Relaxed surfaces of Nb2Ir (P42/mnm)

Miller indices refer to the conventional cell with roughly a = 10.0 Å, c = 5.1 Å. A slab's termination, or an adsorbate's site, needn't be the most stable one. Unless it was free, the lattice is the bulk crystal's, which may come from another functional.

A (001) slab (20 Ir and 40 Nb atoms), relaxed in RPBE:
60
Lattice="10.0159 0 0 0 10.0159 0 0 0 24.9864" pbc="T T F"
Nb 6.715 3.301 7.544
Nb 3.301 6.715 7.544
Nb 4.634 1.244 8.683
Nb 1.244 4.634 8.683
Nb 8.772 5.382 8.683
Nb 5.382 8.772 8.683
Ir 7.369 0.72 8.8
Ir 9.296 2.646 8.8
Ir 0.72 7.369 8.8
Ir 2.646 9.296 8.8
Nb 4.011 4.011 8.858
Nb 6.005 6.005 8.858
Ir 0 0 8.993
Nb 1.832 1.832 9.653
Nb 8.184 8.184 9.653
Nb 6.777 3.239 9.958
Nb 3.239 6.777 9.958
Nb 6.289 0.346 11.208
Ir 4.319 2.392 11.178
Nb 9.67 3.727 11.208
Ir 2.392 4.319 11.178
Ir 7.624 5.697 11.178
Nb 0.346 6.289 11.208
Ir 5.697 7.624 11.178
Nb 3.727 9.67 11.208
Nb 8.949 1.067 11.265
Nb 1.067 8.949 11.265
Ir 5.008 5.008 11.44
Nb 1.82 1.82 12.447
Nb 8.196 8.196 12.447
Nb 6.828 3.188 12.539
Nb 3.188 6.828 12.539
Ir 0 0 13.547
Nb 3.941 3.941 13.722
Nb 6.075 6.075 13.722
Ir 7.399 0.689 13.809
Nb 4.662 1.281 13.778
Ir 9.327 2.616 13.809
Nb 1.281 4.662 13.778
Nb 8.735 5.354 13.778
Ir 0.689 7.399 13.809
Nb 5.354 8.735 13.778
Ir 2.616 9.327 13.809
Nb 1.769 1.769 15.029
Nb 8.247 8.247 15.029
Nb 6.84 3.176 15.333
Nb 3.176 6.84 15.333
Ir 5.008 5.008 15.994
Nb 9.019 0.997 16.128
Nb 0.997 9.019 16.128
Ir 4.288 2.361 16.186
Ir 2.361 4.288 16.186
Ir 7.654 5.728 16.186
Ir 5.728 7.654 16.186
Nb 6.252 0.374 16.303
Nb 9.642 3.764 16.303
Nb 0.374 6.252 16.303
Nb 3.764 9.642 16.303
Nb 1.707 1.707 17.443
Nb 8.309 8.309 17.443

A (001) slab with H added as an adsorbate (1 H, 20 Ir and 40 Nb atoms), relaxed in RPBE with the first 43 atoms held:
61
Lattice="10.0159 0 0 0 10.0159 0 0 0 24.9864" pbc="T T F"
Nb 6.715 3.301 6.294
Nb 3.301 6.715 6.294
Nb 4.634 1.244 7.433
Nb 1.244 4.634 7.433
Nb 8.772 5.382 7.433
Nb 5.382 8.772 7.433
Ir 7.369 0.72 7.55
Ir 9.296 2.646 7.55
Nb 4.011 4.011 7.608
Nb 6.005 6.005 7.608
Ir 0.72 7.369 7.55
Ir 2.646 9.296 7.55
Ir 0 0 7.743
Nb 1.832 1.832 8.403
Nb 8.184 8.184 8.403
Nb 6.777 3.239 8.708
Nb 3.239 6.777 8.708
Ir 4.319 2.392 9.928
Ir 2.392 4.319 9.928
Ir 7.624 5.697 9.928
Ir 5.697 7.624 9.928
Nb 6.289 0.346 9.958
Nb 8.949 1.067 10.015
Nb 9.67 3.727 9.958
Nb 0.346 6.289 9.958
Nb 1.067 8.949 10.015
Nb 3.727 9.67 9.958
Ir 5.008 5.008 10.19
Nb 1.82 1.82 11.197
Nb 8.196 8.196 11.197
Nb 6.828 3.188 11.289
Nb 3.188 6.828 11.289
Ir 0 0 12.297
Nb 4.662 1.281 12.528
Nb 3.941 3.941 12.472
Nb 1.281 4.662 12.528
Nb 8.735 5.354 12.528
Nb 6.075 6.075 12.472
Nb 5.354 8.735 12.528
Ir 7.399 0.689 12.559
Ir 9.327 2.616 12.559
Ir 0.689 7.399 12.559
Ir 2.616 9.327 12.559
Nb 1.771 1.761 13.776
Nb 8.247 8.242 13.767
Nb 6.843 3.173 14.075
Nb 3.181 6.829 14.076
Ir 5.014 4.998 14.744
Nb 9.014 0.984 14.905
Ir 4.287 2.348 14.934
Ir 2.365 4.281 14.94
Ir 7.665 5.733 14.944
Ir 5.725 7.648 14.926
Nb 0.993 9.004 14.879
Nb 9.641 3.75 15.044
Nb 0.381 6.237 15.044
Nb 3.77 9.627 15.045
Nb 6.271 0.389 15.067
Nb 1.744 1.716 16.191
Nb 8.285 8.287 16.185
H 7.819 0.291 16.433

A (001) slab with H added as an adsorbate (1 H, 20 Ir and 40 Nb atoms), relaxed in RPBE with the first 43 atoms held:
61
Lattice="10.0159 0 0 0 10.0159 0 0 0 24.9864" pbc="T T F"
Nb 6.715 3.301 6.294
Nb 3.301 6.715 6.294
Nb 4.634 1.244 7.433
Nb 1.244 4.634 7.433
Nb 8.772 5.382 7.433
Nb 5.382 8.772 7.433
Ir 7.369 0.72 7.55
Ir 9.296 2.646 7.55
Nb 4.011 4.011 7.608
Nb 6.005 6.005 7.608
Ir 0.72 7.369 7.55
Ir 2.646 9.296 7.55
Ir 0 0 7.743
Nb 1.832 1.832 8.403
Nb 8.184 8.184 8.403
Nb 6.777 3.239 8.708
Nb 3.239 6.777 8.708
Ir 4.319 2.392 9.928
Ir 2.392 4.319 9.928
Ir 7.624 5.697 9.928
Ir 5.697 7.624 9.928
Nb 6.289 0.346 9.958
Nb 8.949 1.067 10.015
Nb 9.67 3.727 9.958
Nb 0.346 6.289 9.958
Nb 1.067 8.949 10.015
Nb 3.727 9.67 9.958
Ir 5.008 5.008 10.19
Nb 1.82 1.82 11.197
Nb 8.196 8.196 11.197
Nb 6.828 3.188 11.289
Nb 3.188 6.828 11.289
Ir 0 0 12.297
Nb 4.662 1.281 12.528
Nb 3.941 3.941 12.472
Nb 1.281 4.662 12.528
Nb 8.735 5.354 12.528
Nb 6.075 6.075 12.472
Nb 5.354 8.735 12.528
Ir 7.399 0.689 12.559
Ir 9.327 2.616 12.559
Ir 0.689 7.399 12.559
Ir 2.616 9.327 12.559
Nb 1.776 1.776 13.769
Nb 8.24 8.24 13.769
Nb 6.842 3.174 14.08
Nb 3.174 6.842 14.08
Ir 5.008 5.008 14.747
Nb 9.02 0.996 14.888
Ir 4.285 2.361 14.941
Ir 2.36 4.285 14.941
Ir 7.655 5.731 14.941
Ir 5.731 7.656 14.941
Nb 0.997 9.019 14.888
Nb 6.25 0.376 15.049
Nb 9.64 3.765 15.049
Nb 0.375 6.25 15.049
Nb 3.766 9.64 15.049
Nb 1.714 1.715 16.18
Nb 8.301 8.301 16.18
H 0.001 -0.001 16.393
